Relaxed structures from a DFT study of atomic S on the Cu(110) surface; 1.8 S atoms/nm²

They can include metastable forms, forms that only their symmetry keeps from distorting, and reference structures, such as a clean host or a free molecule. Many lattices were held, and may come from another functional. Learned potentials proposed many of the starting structures, and made any amorphous part.

A slab (54 Cu and 1 S atoms), relaxed in rev-vdW-DF2 with the first 18 atoms held:
55
Lattice="7.6515 0 0 -2.5505 7.2139 0 0 0 23.7" pbc="T T F"
Cu 0 0 5.5
Cu 3.401 1.202 5.5
Cu -0.85 2.405 5.5
Cu 2.551 3.607 5.5
Cu -1.7 4.809 5.5
Cu 1.7 6.012 5.5
Cu 5.526 0.601 6.775
Cu 1.275 1.803 6.775
Cu 4.676 3.006 6.775
Cu 0.425 4.208 6.775
Cu 3.826 5.41 6.775
Cu -0.425 6.613 6.775
Cu 0 0 8.05
Cu 3.401 1.202 8.05
Cu -0.85 2.405 8.05
Cu 2.551 3.607 8.05
Cu -1.7 4.809 8.05
Cu 1.7 6.012 8.05
Cu 5.529 0.602 9.329
Cu 1.275 1.802 9.321
Cu 4.676 3.005 9.327
Cu 0.425 4.21 9.322
Cu 3.823 5.409 9.33
Cu -0.425 6.612 9.324
Cu 3.398 1.202 10.605
Cu -0.845 2.408 10.606
Cu 2.545 3.602 10.606
Cu -1.699 4.806 10.606
Cu 1.7 6.012 10.613
Cu -2.55 7.212 10.613
Cu 5.519 0.605 11.878
Cu 1.276 1.799 11.88
Cu 4.676 3.004 11.874
Cu 0.424 4.209 11.88
Cu 3.833 5.405 11.878
Cu -0.425 6.61 11.883
Cu 0.026 0.009 13.155
Cu 3.354 1.174 13.178
Cu -0.822 2.407 13.164
Cu 2.522 3.6 13.164
Cu -1.654 4.83 13.181
Cu 1.675 5.996 13.154
Cu 4.675 3 14.314
Cu 5.531 0.573 14.398
Cu 3.821 5.429 14.399
Cu 1.263 1.821 14.532
Cu 0.437 4.183 14.533
Cu -0.426 6.608 14.548
Cu 1.716 6.013 15.621
Cu 5.084 7.207 15.621
Cu 3.475 1.212 15.703
Cu 6.727 2.357 15.702
Cu 2.623 3.645 15.701
Cu 5.875 4.792 15.707
S 4.676 3.003 16.714

A slab (54 Cu and 1 S atoms), relaxed in rev-vdW-DF2 with the first 18 atoms held:
55
Lattice="7.6515 0 0 -2.5505 7.2139 0 0 0 23.7" pbc="T T F"
Cu 0 0 5.5
Cu 3.401 1.202 5.5
Cu -0.85 2.405 5.5
Cu 2.551 3.607 5.5
Cu -1.7 4.809 5.5
Cu 1.7 6.012 5.5
Cu 5.526 0.601 6.775
Cu 1.275 1.803 6.775
Cu 4.676 3.006 6.775
Cu 0.425 4.208 6.775
Cu 3.826 5.41 6.775
Cu -0.425 6.613 6.775
Cu 0 0 8.05
Cu 3.401 1.202 8.05
Cu -0.85 2.405 8.05
Cu 2.551 3.607 8.05
Cu -1.7 4.809 8.05
Cu 1.7 6.012 8.05
Cu 1.303 1.803 9.328
Cu 4.65 2.986 9.338
Cu 0.445 4.231 9.317
Cu 3.798 5.406 9.337
Cu 5.495 0.589 9.365
Cu -0.385 6.624 9.354
Cu 6.79 2.433 10.506
Cu -2.539 7.19 10.53
Cu 2.553 3.604 10.595
Cu 5.943 4.804 10.551
Cu 3.379 1.238 10.72
Cu 1.726 5.971 10.692
Cu 1.075 1.762 11.883
Cu 4.804 3.077 11.939
Cu 0.288 4.119 11.871
Cu 3.977 5.443 11.942
Cu 5.924 0.771 12.003
Cu -0.679 6.515 11.973
S 1.382 7.197 12.694
Cu 2.492 3.555 12.983
Cu -1.656 4.787 13.537
Cu 0.081 0.012 13.623
Cu -0.679 2.469 13.616
Cu 2.391 1.217 13.884
Cu 0.918 5.295 13.904
Cu 4.465 2.88 14.379
Cu 3.589 5.3 14.374
Cu 5.283 0.488 14.473
Cu 2.32 3.484 15.465
Cu -0.783 6.45 15.463
Cu 0.767 1.589 15.629
Cu -0.076 3.992 15.649
Cu 3.459 1.2 16.036
Cu 5.229 4.54 16.02
Cu 1.788 5.98 16.038
Cu 6.036 2.111 16.089
Cu 4.374 6.894 16.057

A slab (54 Cu and 1 S atoms), relaxed in rev-vdW-DF2 with the first 18 atoms held:
55
Lattice="7.6515 0 0 -2.5505 7.2139 0 0 0 23.7" pbc="T T F"
Cu 0 0 5.5
Cu 3.401 1.202 5.5
Cu -0.85 2.405 5.5
Cu 2.551 3.607 5.5
Cu -1.7 4.809 5.5
Cu 1.7 6.012 5.5
Cu 5.526 0.601 6.775
Cu 1.275 1.803 6.775
Cu 4.676 3.006 6.775
Cu 0.425 4.208 6.775
Cu 3.826 5.41 6.775
Cu -0.425 6.613 6.775
Cu 0 0 8.05
Cu 3.401 1.202 8.05
Cu -0.85 2.405 8.05
Cu 2.551 3.607 8.05
Cu -1.7 4.809 8.05
Cu 1.7 6.012 8.05
Cu 5.524 0.598 9.331
Cu 1.276 1.802 9.328
Cu 4.68 3.007 9.325
Cu 0.422 4.205 9.322
Cu 3.83 5.414 9.323
Cu -0.428 6.612 9.328
Cu 3.402 1.2 10.579
Cu -0.849 2.403 10.611
Cu 2.551 3.618 10.592
Cu -1.699 4.812 10.606
Cu 1.704 6.002 10.603
Cu 5.098 7.21 10.626
Cu 5.547 0.595 11.894
Cu 1.254 1.813 11.877
Cu 4.696 3.03 11.869
Cu 0.433 4.213 11.889
Cu 3.82 5.409 11.904
Cu -0.45 6.584 11.893
S 3.364 1.165 13.066
Cu -0.827 2.403 13.168
Cu 2.539 3.632 13.169
Cu -1.698 4.81 13.166
Cu 1.708 6.004 13.195
Cu 5.072 7.208 13.194
Cu 4.681 3.013 14.404
Cu 1.269 1.803 14.509
Cu 0.438 4.202 14.481
Cu 3.814 5.408 14.516
Cu -0.438 6.573 14.53
Cu 5.53 0.585 14.577
Cu -0.82 2.407 15.673
Cu 2.543 3.581 15.71
Cu 5.956 4.79 15.689
Cu 1.681 5.986 15.708
Cu -2.525 7.206 15.667
Cu 3.347 1.157 15.774
Cu 4.688 2.942 16.768

A slab (54 Cu and 1 S atoms), relaxed in rev-vdW-DF2 with the first 18 atoms held:
55
Lattice="7.6515 0 0 -2.5505 7.2139 0 0 0 23.7" pbc="T T F"
Cu 0 0 5.5
Cu 3.401 1.202 5.5
Cu -0.85 2.405 5.5
Cu 2.551 3.607 5.5
Cu -1.7 4.809 5.5
Cu 1.7 6.012 5.5
Cu 5.526 0.601 6.775
Cu 1.275 1.803 6.775
Cu 4.676 3.006 6.775
Cu 0.425 4.208 6.775
Cu 3.826 5.41 6.775
Cu -0.425 6.613 6.775
Cu 0 0 8.05
Cu 3.401 1.202 8.05
Cu -0.85 2.405 8.05
Cu 2.551 3.607 8.05
Cu -1.7 4.809 8.05
Cu 1.7 6.012 8.05
Cu 5.527 0.601 9.292
Cu 1.277 1.808 9.332
Cu 4.681 3.005 9.336
Cu 0.426 4.208 9.327
Cu 3.823 5.41 9.336
Cu -0.427 6.606 9.332
Cu 3.382 1.202 10.604
Cu -0.825 2.423 10.613
Cu 2.549 3.606 10.634
Cu -1.696 4.807 10.633
Cu 1.678 5.991 10.61
Cu -2.532 7.211 10.603
Cu 5.525 0.602 11.715
Cu 1.291 1.807 11.91
Cu 4.674 3.019 11.885
Cu 0.426 4.206 11.924
Cu 3.83 5.396 11.888
Cu -0.439 6.605 11.911
Cu 3.397 1.23 13.202
Cu -0.86 2.433 13.2
Cu 2.634 3.634 13.235
Cu 5.872 4.778 13.236
Cu 1.71 5.988 13.189
Cu 5.105 7.187 13.194
S 5.531 0.599 13.995
Cu 1.285 1.819 14.435
Cu 0.428 4.222 14.431
Cu -0.445 6.608 14.443
Cu 3.823 5.445 14.73
Cu 4.694 2.943 14.78
Cu 2.458 3.589 15.714
Cu -1.616 4.842 15.715
Cu 1.511 5.942 15.816
Cu 0.229 0.082 15.867
Cu 3.139 1.142 15.875
Cu -0.614 2.524 15.852
Cu 5.514 0.663 16.36
